Relaxed structures from a DFT study of Cu at the coincidence interface of Mo(110) with bcc Ta(110)

They can include metastable forms and reference structures, such as a clean host or a free molecule. Learned potentials proposed many of the starting structures, and made any amorphous part.

A periodic cell (CuMo54Ta32), relaxed in r2SCAN with the first 17 atoms held:
87
Lattice="8.1857 0 0 -2.7286 7.7175 0 -0.6268 1.2572 22.9193" pbc="T T T"
Ta 3.364 1.287 19.558
Ta 6.138 2.074 19.581
Ta 0.764 3.126 19.567
Ta 3.575 4.18 19.581
Ta -1.836 4.964 19.558
Ta 0.819 6.128 19.581
Ta 3.491 6.987 19.611
Ta -2.021 7.843 19.581
Mo 5.173 5.881 21.932
Mo 1.683 8.348 21.932
Mo 3.439 3.192 22.01
Mo 6.141 3.328 22.01
Mo -0.281 5.822 22.01
Mo 2.494 5.797 21.977
Mo -1.053 8.415 22.01
Mo 4.36 8.436 21.977
Mo 0.693 3.268 22.154
Mo 0.439 0.749 1.317
Mo 3.207 0.725 1.302
Mo 5.913 0.752 1.314
Mo 2.259 3.321 1.311
Mo 4.976 3.332 1.318
Mo -0.509 3.354 1.302
Mo -1.385 5.906 1.319
Mo 1.361 5.884 1.315
Mo 4.082 5.896 1.286
Mo 1.367 2.058 3.522
Mo 4.096 2.061 3.524
Mo 6.822 2.058 3.531
Mo 0.46 4.634 3.527
Mo 3.186 4.631 3.535
Mo 5.909 4.636 3.53
Mo -0.452 7.203 3.525
Mo 2.28 7.201 3.526
Mo 5.005 7.205 3.537
Mo 0.476 0.798 5.763
Mo 3.206 0.799 5.763
Mo 5.931 0.8 5.763
Mo -0.432 3.371 5.762
Mo 2.297 3.372 5.763
Mo 5.023 3.371 5.765
Mo -1.342 5.944 5.766
Mo 1.386 5.945 5.762
Mo 4.111 5.947 5.762
Mo 1.396 2.109 8.005
Mo 4.124 2.098 7.98
Mo 6.859 2.1 7.991
Mo 0.499 4.676 7.988
Mo 3.213 4.677 7.993
Mo 5.949 4.681 7.982
Mo 2.315 7.246 8.006
Mo -0.413 7.258 7.973
Mo 5.034 7.259 7.99
Mo -1.289 6.016 10.139
Mo 0.515 0.838 10.215
Mo 3.243 0.853 10.217
Mo 5.967 0.858 10.223
Mo -0.403 3.421 10.215
Mo 2.34 3.421 10.223
Mo 5.041 3.394 10.159
Mo 1.409 5.992 10.216
Mo 4.151 5.986 10.216
Cu 5.976 4.718 12.136
Ta 7.004 2.214 12.538
Ta 0.436 4.675 12.507
Ta 3.272 4.85 12.54
Ta 5.056 7.201 12.5
Ta 1.55 2.12 12.562
Ta 4.286 2.324 12.561
Ta -0.438 7.22 12.562
Ta 2.274 7.395 12.558
Ta 6.176 4.977 14.757
Ta 3.378 1.063 14.96
Ta 0.561 3.119 15.04
Ta 0.809 5.971 14.977
Ta 3.561 6.782 15.029
Ta -2.038 7.955 14.98
Ta 6.063 1.966 15.067
Ta 3.386 3.902 15.073
Ta -0.656 4.063 17.25
Ta 4.889 5.938 17.25
Ta 7.538 1.131 17.29
Ta 2.057 2.122 17.302
Ta 4.827 3.07 17.297
Ta 2.107 5.026 17.296
Ta -0.626 6.946 17.278
Ta 2.087 7.893 17.285

A periodic cell (CuMo54Ta32), relaxed in r2SCAN with the first 17 atoms held:
87
Lattice="8.1857 0 0 -2.7286 7.7175 0 -0.6268 1.2572 22.9193" pbc="T T T"
Ta 3.364 1.287 19.558
Ta 6.138 2.074 19.581
Ta 0.764 3.126 19.567
Ta 3.575 4.18 19.581
Ta -1.836 4.964 19.558
Ta 0.819 6.128 19.581
Ta 3.491 6.987 19.611
Ta -2.021 7.843 19.581
Mo 5.173 5.881 21.932
Mo 1.683 8.348 21.932
Mo 3.439 3.192 22.01
Mo 6.141 3.328 22.01
Mo -0.281 5.822 22.01
Mo 2.494 5.797 21.977
Mo -1.053 8.415 22.01
Mo 4.36 8.436 21.977
Mo 0.693 3.268 22.154
Mo 0.421 0.721 1.315
Mo 3.186 0.695 1.302
Mo 5.893 0.719 1.314
Mo -0.53 3.324 1.306
Mo 2.238 3.293 1.312
Mo 4.955 3.299 1.323
Mo -1.409 5.875 1.314
Mo 1.336 5.856 1.316
Mo 4.06 5.866 1.291
Mo 1.331 2.011 3.521
Mo 4.062 2.014 3.526
Mo 6.792 2.008 3.527
Mo 0.43 4.582 3.539
Mo 3.15 4.585 3.533
Mo 5.874 4.59 3.525
Mo -0.488 7.153 3.519
Mo 2.247 7.152 3.525
Mo 4.965 7.16 3.547
Mo 3.149 0.719 5.738
Mo 4.978 3.307 5.74
Mo 0.425 0.726 5.756
Mo 5.857 0.744 5.795
Mo -0.49 3.303 5.756
Mo 2.268 3.282 5.796
Mo -1.393 5.874 5.762
Mo 1.334 5.874 5.755
Mo 4.065 5.871 5.755
Mo 1.322 2.011 7.97
Cu 4.064 2.013 7.96
Mo 6.811 2.021 7.979
Mo 0.43 4.59 7.982
Mo 3.154 4.604 7.979
Mo 5.871 4.572 7.979
Mo 2.244 7.147 7.971
Mo -0.464 7.187 7.958
Mo 4.973 7.164 7.983
Mo 5.858 0.746 10.149
Mo 0.449 0.707 10.182
Mo 3.153 0.727 10.18
Mo -0.474 3.291 10.177
Mo 2.268 3.282 10.15
Mo 4.984 3.313 10.2
Mo -1.393 5.872 10.179
Mo 1.307 5.888 10.184
Mo 4.048 5.878 10.175
Mo 5.81 4.489 12.441
Ta 1.432 1.998 12.527
Ta 6.905 1.962 12.464
Ta 4.131 2.109 12.464
Ta 0.307 4.564 12.486
Ta 3.066 4.677 12.469
Ta 4.998 7.044 12.472
Ta 2.201 7.248 12.522
Ta -0.497 7.133 12.591
Ta -1.853 5.183 14.932
Ta 3.397 1.081 14.971
Ta 6.06 2.166 15.028
Ta 0.697 3.157 15.019
Ta 3.576 3.959 15.032
Ta 0.911 5.976 14.967
Ta 3.559 6.919 15.003
Ta -2.058 8.048 14.967
Ta 7.547 1.19 17.284
Ta 2.088 2.154 17.291
Ta 4.857 3.11 17.267
Ta -0.582 4.088 17.264
Ta 2.162 5.051 17.29
Ta 4.888 6.015 17.264
Ta -0.598 6.978 17.275
Ta 2.111 7.922 17.278

A periodic cell (CuMo54Ta32), relaxed in r2SCAN with the first 17 atoms held:
87
Lattice="8.1857 0 0 -2.7286 7.7175 0 -0.6268 1.2572 22.9193" pbc="T T T"
Ta 3.364 1.287 19.558
Ta 6.138 2.074 19.581
Ta 0.764 3.126 19.567
Ta 3.575 4.18 19.581
Ta -1.836 4.964 19.558
Ta 0.819 6.128 19.581
Ta 3.491 6.987 19.611
Ta -2.021 7.843 19.581
Mo 5.173 5.881 21.932
Mo 1.683 8.348 21.932
Mo 3.439 3.192 22.01
Mo 6.141 3.328 22.01
Mo -0.281 5.822 22.01
Mo 2.494 5.797 21.977
Mo -1.053 8.415 22.01
Mo 4.36 8.436 21.977
Mo 0.693 3.268 22.154
Mo 0.416 0.719 1.315
Mo 3.182 0.689 1.304
Mo 5.887 0.717 1.313
Mo -0.533 3.321 1.306
Mo 2.238 3.288 1.313
Mo 4.954 3.297 1.32
Mo -1.411 5.875 1.319
Mo 1.336 5.851 1.317
Mo 4.058 5.862 1.291
Mo 1.325 2.005 3.523
Mo 4.058 2.007 3.521
Mo 6.789 1.996 3.543
Mo 0.421 4.575 3.526
Mo 3.139 4.58 3.548
Mo 5.865 4.576 3.527
Mo -0.495 7.145 3.525
Mo 2.242 7.145 3.526
Mo 4.962 7.149 3.534
Mo 3.152 0.724 5.736
Mo -1.408 5.85 5.737
Mo 0.439 0.696 5.798
Mo 5.869 0.716 5.759
Mo -0.498 3.292 5.758
Mo 2.237 3.285 5.759
Mo 4.963 3.286 5.761
Mo 1.303 5.878 5.796
Mo 4.057 5.858 5.758
Cu -0.49 7.149 7.941
Mo 1.325 2.012 7.974
Mo 4.033 1.971 7.973
Mo 6.784 1.996 7.987
Mo 0.413 4.558 7.977
Mo 3.138 4.57 7.989
Mo 5.888 4.595 7.979
Mo 2.249 7.149 7.975
Mo 4.951 7.137 7.977
Mo 0.465 0.674 10.145
Mo 1.272 5.89 10.147
Mo 3.144 0.711 10.182
Mo 5.877 0.707 10.187
Mo -0.483 3.281 10.179
Mo 2.228 3.285 10.187
Mo 4.968 3.293 10.21
Mo -1.404 5.854 10.177
Mo 4.044 5.865 10.18
Ta 6.904 1.928 12.466
Ta 1.425 1.988 12.52
Ta 4.126 2.1 12.488
Mo 5.791 4.459 12.453
Ta 0.278 4.554 12.49
Ta 3.039 4.665 12.468
Ta 5 7.01 12.477
Ta 2.194 7.236 12.516
Ta -0.5 7.128 12.558
Ta -1.848 5.195 14.931
Ta 3.403 1.091 14.975
Ta 6.076 2.192 15.031
Ta 0.72 3.163 15.02
Ta 3.587 3.983 15.035
Ta 0.914 5.981 14.956
Ta 3.555 6.948 15.005
Ta -2.055 8.056 14.954
Ta 7.551 1.197 17.283
Ta 2.092 2.16 17.289
Ta 4.861 3.12 17.267
Ta -0.575 4.095 17.264
Ta 2.167 5.057 17.289
Ta 4.89 6.027 17.264
Ta -0.594 6.982 17.27
Ta 2.115 7.93 17.277

A periodic cell (CuMo54Ta32), relaxed in r2SCAN with the first 17 atoms held:
87
Lattice="8.1857 0 0 -2.7286 7.7175 0 -0.6268 1.2572 22.9193" pbc="T T T"
Ta 3.364 1.287 19.558
Ta 6.138 2.074 19.581
Ta 0.764 3.126 19.567
Ta 3.575 4.18 19.581
Ta -1.836 4.964 19.558
Ta 0.819 6.128 19.581
Ta 3.491 6.987 19.611
Ta -2.021 7.843 19.581
Mo 5.173 5.881 21.932
Mo 1.683 8.348 21.932
Mo 3.439 3.192 22.01
Mo 6.141 3.328 22.01
Mo -0.281 5.822 22.01
Mo 2.494 5.797 21.977
Mo -1.053 8.415 22.01
Mo 4.36 8.436 21.977
Mo 0.693 3.268 22.154
Mo 0.417 0.716 1.314
Mo 3.183 0.688 1.299
Mo 5.888 0.715 1.312
Mo -0.531 3.317 1.306
Mo 2.237 3.288 1.312
Mo 4.954 3.296 1.322
Mo -1.412 5.871 1.317
Mo 1.334 5.85 1.315
Mo 4.055 5.862 1.292
Mo 1.322 2.005 3.536
Mo 4.055 2.001 3.52
Mo 6.784 1.998 3.527
Mo 0.42 4.576 3.524
Mo 3.143 4.575 3.531
Mo 5.867 4.576 3.532
Mo -0.493 7.146 3.518
Mo 2.245 7.14 3.541
Mo 4.962 7.148 3.531
Mo 4.958 3.28 5.738
Mo -1.397 5.869 5.738
Mo 0.417 0.712 5.755
Mo 3.146 0.714 5.763
Mo 5.871 0.716 5.755
Mo -0.519 3.306 5.794
Mo 2.237 3.287 5.756
Mo 4.077 5.843 5.793
Mo 1.326 5.862 5.753
Mo 1.32 2.002 7.98
Mo 4.064 2.015 7.974
Mo 6.782 1.979 7.975
Mo 0.427 4.581 7.973
Mo 3.122 4.563 7.977
Cu 5.867 4.563 7.954
Mo -0.504 7.128 7.957
Mo 2.239 7.141 7.98
Mo 4.967 7.158 7.975
Mo -0.517 3.297 10.141
Mo 4.07 5.838 10.14
Mo 0.435 0.689 10.18
Mo 3.141 0.709 10.183
Mo 5.878 0.708 10.182
Mo 2.224 3.289 10.183
Mo 4.962 3.288 10.207
Mo -1.406 5.853 10.17
Mo 1.293 5.869 10.183
Mo 5.786 4.452 12.43
Ta 6.893 1.925 12.464
Ta 1.404 1.99 12.518
Ta 4.111 2.083 12.48
Ta 0.268 4.554 12.493
Ta 3.036 4.654 12.468
Ta 5 7.003 12.48
Ta 2.201 7.219 12.514
Ta -0.499 7.132 12.586
Ta -1.845 5.199 14.926
Ta 3.405 1.093 14.976
Ta 6.074 2.2 15.025
Ta 0.724 3.168 15.021
Ta 3.597 3.984 15.029
Ta 0.916 5.985 14.965
Ta 3.557 6.95 15.006
Ta -2.053 8.057 14.964
Ta 7.55 1.198 17.284
Ta 2.094 2.161 17.292
Ta 4.862 3.12 17.263
Ta -0.574 4.096 17.265
Ta 2.168 5.058 17.291
Ta 4.892 6.026 17.264
Ta -0.593 6.982 17.273
Ta 2.116 7.932 17.277

A periodic cell (CuMo54Ta32), relaxed in r2SCAN with the first 17 atoms held:
87
Lattice="8.1857 0 0 -2.7286 7.7175 0 -0.6268 1.2572 22.9193" pbc="T T T"
Ta 3.364 1.287 19.558
Ta 6.138 2.074 19.581
Ta 0.764 3.126 19.567
Ta 3.575 4.18 19.581
Ta -1.836 4.964 19.558
Ta 0.819 6.128 19.581
Ta 3.491 6.987 19.611
Ta -2.021 7.843 19.581
Mo 5.173 5.881 21.932
Mo 1.683 8.348 21.932
Mo 3.439 3.192 22.01
Mo 6.141 3.328 22.01
Mo -0.281 5.822 22.01
Mo 2.494 5.797 21.977
Mo -1.053 8.415 22.01
Mo 4.36 8.436 21.977
Mo 0.693 3.268 22.154
Mo 0.415 0.717 1.314
Mo 3.182 0.688 1.3
Mo 5.886 0.714 1.315
Mo -0.537 3.32 1.302
Mo 2.233 3.286 1.313
Mo 4.952 3.295 1.324
Mo 1.332 5.849 1.316
Mo -1.414 5.871 1.318
Mo 4.054 5.861 1.293
Mo 1.324 2 3.527
Mo 4.05 2.004 3.528
Mo 6.78 1.998 3.531
Mo 0.416 4.576 3.529
Mo 3.141 4.576 3.536
Mo 5.863 4.576 3.534
Mo -0.5 7.145 3.524
Mo 2.235 7.144 3.533
Mo 4.96 7.145 3.537
Mo 0.41 0.714 5.762
Mo 3.145 0.707 5.781
Mo 5.863 0.715 5.76
Mo -0.507 3.292 5.777
Mo 2.227 3.285 5.762
Mo 4.959 3.283 5.758
Mo -1.405 5.86 5.764
Mo 1.319 5.859 5.761
Mo 4.047 5.858 5.763
Mo 1.318 1.998 7.991
Mo 4.04 1.994 7.983
Mo 6.773 1.995 7.992
Mo 0.403 4.578 7.992
Mo 3.125 4.559 7.968
Mo 5.838 4.593 8.021
Mo -0.498 7.143 7.982
Mo 2.258 7.119 8.027
Mo 4.964 7.151 7.967
Mo 0.403 0.668 10.188
Mo 3.134 0.706 10.191
Mo 5.86 0.713 10.187
Mo -0.503 3.281 10.183
Mo 2.228 3.31 10.193
Mo 4.955 3.279 10.194
Mo -1.42 5.851 10.186
Mo 1.292 5.863 10.197
Cu 4.032 5.851 10.186
Mo 5.75 4.484 12.393
Ta 6.876 1.934 12.46
Ta 1.398 1.99 12.535
Ta 4.093 2.106 12.466
Ta 0.241 4.544 12.517
Ta 2.981 4.674 12.482
Ta 4.983 7.019 12.484
Ta 2.178 7.243 12.52
Ta -0.522 7.13 12.583
Ta -1.846 5.192 14.911
Ta 3.407 1.093 14.974
Ta 6.08 2.197 15.025
Ta 0.741 3.167 15.035
Ta 3.606 3.985 15.022
Ta 0.915 5.983 14.965
Ta 3.56 6.955 14.998
Ta -2.049 8.051 14.983
Ta 7.551 1.2 17.287
Ta 2.098 2.16 17.29
Ta 4.866 3.12 17.259
Ta -0.576 4.097 17.265
Ta 2.17 5.056 17.29
Ta 4.896 6.026 17.259
Ta -0.591 6.981 17.275
Ta 2.12 7.93 17.274

A periodic cell (CuMo54Ta32), relaxed in r2SCAN with the first 17 atoms held:
87
Lattice="8.1857 0 0 -2.7286 7.7175 0 -0.6268 1.2572 22.9193" pbc="T T T"
Ta 3.364 1.287 19.558
Ta 6.138 2.074 19.581
Ta 0.764 3.126 19.567
Ta 3.575 4.18 19.581
Ta -1.836 4.964 19.558
Ta 0.819 6.128 19.581
Ta 3.491 6.987 19.611
Ta -2.021 7.843 19.581
Mo 5.173 5.881 21.932
Mo 1.683 8.348 21.932
Mo 3.439 3.192 22.01
Mo 6.141 3.328 22.01
Mo -0.281 5.822 22.01
Mo 2.494 5.797 21.977
Mo -1.053 8.415 22.01
Mo 4.36 8.436 21.977
Mo 0.693 3.268 22.154
Mo 0.415 0.721 1.314
Mo 3.182 0.694 1.302
Mo 5.888 0.718 1.314
Mo -0.532 3.323 1.301
Mo 2.236 3.292 1.313
Mo 4.955 3.3 1.321
Mo -1.409 5.876 1.316
Mo 1.336 5.856 1.315
Mo 4.058 5.866 1.292
Mo 1.333 2.003 3.537
Mo 4.055 2.011 3.525
Mo 6.784 2.009 3.523
Mo 0.418 4.582 3.522
Mo 3.147 4.579 3.531
Mo 5.863 4.587 3.542
Mo -0.495 7.151 3.52
Mo 2.24 7.151 3.53
Mo 4.967 7.152 3.531
Mo 5.879 0.73 5.735
Mo 1.324 5.86 5.736
Mo 0.412 0.725 5.756
Mo 3.168 0.705 5.797
Mo -0.494 3.298 5.76
Mo 2.233 3.3 5.756
Mo 4.966 3.292 5.755
Mo -1.398 5.867 5.758
Mo 4.034 5.886 5.792
Mo 1.329 2.009 7.982
Mo 4.05 2.021 7.969
Mo 6.768 1.991 7.978
Mo 0.428 4.606 7.974
Mo 3.144 4.564 7.974
Mo 5.871 4.588 7.987
Mo -0.507 7.152 7.961
Cu 2.243 7.152 7.957
Mo 4.985 7.162 7.976
Mo 3.175 0.703 10.143
Mo 4.004 5.9 10.138
Mo 0.429 0.705 10.182
Mo 5.874 0.722 10.188
Mo -0.484 3.288 10.187
Mo 2.224 3.302 10.184
Mo 4.967 3.3 10.195
Mo -1.4 5.862 10.18
Mo 1.298 5.879 10.181
Mo 5.78 4.492 12.414
Ta 1.422 1.991 12.518
Ta 6.903 1.953 12.502
Ta 4.123 2.106 12.456
Ta 0.275 4.552 12.518
Ta 3.03 4.674 12.466
Ta 4.992 7.035 12.473
Ta 2.2 7.247 12.52
Ta -0.495 7.131 12.562
Ta -1.849 5.189 14.927
Ta 3.402 1.091 14.967
Ta 6.064 2.19 15.04
Ta 0.72 3.157 15.03
Ta 3.586 3.972 15.025
Ta 0.914 5.982 14.963
Ta 3.565 6.935 15.003
Ta -2.049 8.049 14.959
Ta 7.553 1.194 17.285
Ta 2.094 2.156 17.291
Ta 4.858 3.118 17.265
Ta -0.577 4.092 17.267
Ta 2.167 5.054 17.288
Ta 4.892 6.023 17.262
Ta -0.595 6.979 17.27
Ta 2.114 7.928 17.275

A periodic cell (CuMo54Ta32), relaxed in r2SCAN with the first 17 atoms held:
87
Lattice="8.1857 0 0 -2.7286 7.7175 0 -0.6268 1.2572 22.9193" pbc="T T T"
Ta 3.364 1.287 19.558
Ta 6.138 2.074 19.581
Ta 0.764 3.126 19.567
Ta 3.575 4.18 19.581
Ta -1.836 4.964 19.558
Ta 0.819 6.128 19.581
Ta 3.491 6.987 19.611
Ta -2.021 7.843 19.581
Mo 5.173 5.881 21.932
Mo 1.683 8.348 21.932
Mo 3.439 3.192 22.01
Mo 6.141 3.328 22.01
Mo -0.281 5.822 22.01
Mo 2.494 5.797 21.977
Mo -1.053 8.415 22.01
Mo 4.36 8.436 21.977
Mo 0.693 3.268 22.154
Mo 0.419 0.72 1.315
Mo 3.185 0.69 1.301
Mo 5.892 0.717 1.312
Mo -0.531 3.322 1.305
Mo 2.237 3.288 1.313
Mo 4.953 3.299 1.321
Mo -1.412 5.875 1.316
Mo 1.338 5.851 1.314
Mo 4.058 5.864 1.29
Mo 1.331 2.004 3.527
Mo 4.062 2.007 3.523
Mo 6.785 2.003 3.525
Mo 0.419 4.582 3.524
Mo 3.15 4.58 3.529
Mo 5.876 4.576 3.542
Mo -0.49 7.146 3.52
Mo 4.967 7.148 3.53
Mo 2.238 7.152 3.542
Mo 0.414 0.711 5.738
Mo 2.246 3.3 5.735
Mo 3.128 0.733 5.798
Mo 5.881 0.715 5.755
Mo -0.467 3.277 5.793
Mo 4.965 3.29 5.754
Mo -1.398 5.868 5.758
Mo 1.334 5.86 5.755
Mo 4.06 5.864 5.76
Cu 1.327 2.01 7.961
Mo 4.075 2.003 7.969
Mo 6.771 1.997 7.972
Mo 0.423 4.595 7.974
Mo 3.138 4.553 7.977
Mo 5.885 4.579 7.986
Mo -0.484 7.137 7.961
Mo 2.24 7.15 7.981
Mo 4.988 7.169 7.974
Mo 3.123 0.737 10.144
Mo -0.44 3.256 10.138
Mo 0.443 0.695 10.181
Mo 5.89 0.709 10.184
Mo 2.243 3.287 10.19
Mo 4.974 3.294 10.195
Mo -1.4 5.861 10.178
Mo 1.311 5.865 10.182
Mo 4.048 5.867 10.186
Mo 5.824 4.458 12.413
Ta 6.916 1.927 12.462
Ta 1.432 1.995 12.527
Ta 4.13 2.098 12.456
Ta 0.301 4.554 12.486
Ta 3.059 4.668 12.504
Ta 4.996 7.008 12.505
Ta 2.197 7.233 12.514
Ta -0.501 7.132 12.56
Ta -1.854 5.191 14.924
Ta 3.404 1.09 14.968
Ta 6.067 2.187 15.02
Ta 0.709 3.167 15.02
Ta 3.59 3.973 15.045
Ta 0.906 5.984 14.96
Ta 3.547 6.944 15.016
Ta -2.055 8.053 14.963
Ta 7.547 1.196 17.283
Ta 2.091 2.158 17.288
Ta 4.862 3.115 17.264
Ta -0.578 4.093 17.262
Ta 2.162 5.056 17.293
Ta 4.89 6.022 17.265
Ta -0.598 6.98 17.27
Ta 2.11 7.93 17.276

A slab (CuMo54Ta32), relaxed in r2SCAN with the first 17 atoms held:
87
Lattice="8.1857 0 0 -2.7286 7.7175 0 0 0 35.09" pbc="T T F"
Ta 0.708 0.125 13.314
Ta 3.364 1.287 13.292
Ta 6.138 2.074 13.314
Ta 0.764 3.126 13.301
Ta 3.575 4.18 13.314
Ta 6.35 4.964 13.292
Ta 0.819 6.128 13.314
Ta 3.491 6.987 13.344
Mo 4.412 0.63 15.666
Mo 1.676 0.697 15.743
Mo 7.089 0.718 15.71
Mo 3.439 3.192 15.743
Mo 6.141 3.328 15.743
Mo -0.281 5.822 15.743
Mo 2.494 5.797 15.71
Mo 5.173 5.881 15.666
Mo 0.693 3.268 15.888
Ta 4.869 0.216 6.509
Ta 7.595 1.196 6.508
Ta 2.14 2.147 6.512
Ta 4.861 3.118 6.508
Ta -0.603 4.088 6.508
Ta 2.129 5.037 6.511
Ta 4.852 6.017 6.506
Ta -0.598 6.976 6.508
Ta 0.761 0.217 8.708
Ta 3.489 1.193 8.712
Ta 6.221 2.143 8.707
Ta 0.768 3.118 8.717
Ta 3.501 4.091 8.711
Ta 6.232 5.042 8.708
Ta 0.775 6.019 8.709
Ta 3.497 6.976 8.707
Ta 4.849 0.235 11.011
Ta 7.58 1.182 11.013
Ta 2.121 2.161 11.03
Ta 4.866 3.119 11.016
Ta -0.585 4.076 11.019
Ta 2.134 5.06 11.022
Ta 4.872 6.006 11.007
Ta -0.598 6.973 11.014
Mo 2.558 1.948 17.949
Mo 3.431 7.12 17.941
Mo -0.209 1.976 17.965
Mo 5.262 1.974 17.961
Mo 1.61 4.547 17.96
Mo -1.162 4.578 17.954
Mo 4.326 4.555 17.969
Mo -2.038 7.132 17.964
Mo 0.708 7.109 17.965
Mo 1.608 0.687 20.172
Mo 4.342 0.687 20.176
Mo 7.066 0.69 20.185
Mo 0.7 3.262 20.172
Mo 3.43 3.265 20.172
Mo 6.157 3.261 20.177
Mo -0.208 5.836 20.174
Mo 2.519 5.836 20.184
Mo 5.242 5.838 20.18
Mo -0.214 1.974 22.411
Mo 2.519 1.975 22.41
Mo 5.248 1.976 22.409
Mo -1.12 4.55 22.412
Mo 1.609 4.552 22.41
Mo 4.34 4.55 22.41
Mo -2.029 7.118 22.41
Mo 0.7 7.121 22.408
Mo 3.429 7.121 22.412
Mo 1.618 0.701 24.626
Mo 4.348 0.682 24.649
Mo 3.42 3.249 24.626
Mo 7.067 0.695 24.653
Mo 0.69 3.269 24.651
Mo 6.156 3.259 24.65
Mo -0.208 5.835 24.651
Mo 2.513 5.832 24.652
Mo 5.246 5.835 24.662
Mo 2.521 1.972 26.747
Mo -0.218 1.982 26.776
Mo 5.253 1.967 26.781
Mo 4.31 4.506 26.772
Mo -1.135 4.559 26.821
Mo 1.599 4.55 26.776
Mo 0.707 7.117 26.781
Mo 3.437 7.112 26.823
Mo -2 7.159 26.773
Cu 5.209 5.858 28.678

A slab (CuMo54Ta32), relaxed in r2SCAN with the first 17 atoms held:
87
Lattice="8.1857 0 0 -2.7286 7.7175 0 0 0 35.09" pbc="T T F"
Ta 0.708 0.125 13.314
Ta 3.364 1.287 13.292
Ta 6.138 2.074 13.314
Ta 0.764 3.126 13.301
Ta 3.575 4.18 13.314
Ta 6.35 4.964 13.292
Ta 0.819 6.128 13.314
Ta 3.491 6.987 13.344
Mo 4.412 0.63 15.666
Mo 1.676 0.697 15.743
Mo 7.089 0.718 15.71
Mo 3.439 3.192 15.743
Mo 6.141 3.328 15.743
Mo -0.281 5.822 15.743
Mo 2.494 5.797 15.71
Mo 5.173 5.881 15.666
Mo 0.693 3.268 15.888
Cu 6.225 5.057 4.647
Ta 4.856 0.225 6.503
Ta 7.594 1.194 6.491
Ta 2.159 2.134 6.508
Ta 4.904 3.169 6.466
Ta -0.525 4.035 6.508
Ta 2.133 5.035 6.493
Ta 4.782 6.068 6.508
Ta -0.632 6.92 6.466
Ta 0.761 0.21 8.703
Ta 3.491 1.191 8.707
Ta 6.224 2.149 8.704
Ta 0.795 3.099 8.748
Ta 3.508 4.092 8.705
Ta 6.235 5.041 8.703
Ta 0.773 6.014 8.705
Ta 3.471 6.994 8.736
Ta 4.844 0.238 11.01
Ta 7.582 1.182 11.014
Ta 2.128 2.156 11.028
Ta 4.873 3.126 11.012
Ta -0.584 4.076 11.022
Ta 2.136 5.059 11.022
Ta 4.874 6.005 11.007
Ta -0.603 6.964 11.012
Mo 3.431 7.122 17.941
Mo -0.208 1.978 17.964
Mo 2.559 1.951 17.95
Mo 5.264 1.976 17.961
Mo -1.16 4.58 17.954
Mo 1.612 4.55 17.96
Mo 4.328 4.557 17.968
Mo -2.037 7.135 17.963
Mo 0.71 7.111 17.964
Mo 1.612 0.692 20.173
Mo 4.345 0.691 20.177
Mo 7.07 0.696 20.183
Mo 0.703 3.267 20.172
Mo 3.433 3.269 20.173
Mo 6.159 3.265 20.175
Mo -0.204 5.841 20.174
Mo 2.522 5.84 20.183
Mo 5.245 5.842 20.179
Mo -0.208 1.979 22.412
Mo 2.523 1.981 22.409
Mo 5.249 1.982 22.41
Mo -1.116 4.555 22.41
Mo 1.614 4.556 22.412
Mo 4.343 4.554 22.41
Mo -2.024 7.124 22.41
Mo 0.703 7.128 22.41
Mo 3.432 7.127 22.41
Mo 1.615 0.696 24.651
Mo 4.343 0.695 24.652
Mo 7.072 0.698 24.652
Mo 0.705 3.269 24.652
Mo 3.433 3.268 24.651
Mo 6.161 3.269 24.65
Mo -0.206 5.841 24.651
Mo 2.522 5.84 24.651
Mo 5.251 5.842 24.653
Mo -0.204 1.983 26.768
Mo 2.527 1.981 26.772
Mo 5.252 1.983 26.773
Mo -1.118 4.558 26.772
Mo 1.614 4.555 26.768
Mo 4.343 4.555 26.773
Mo -2.024 7.128 26.773
Mo 0.704 7.128 26.772
Mo 3.433 7.128 26.773
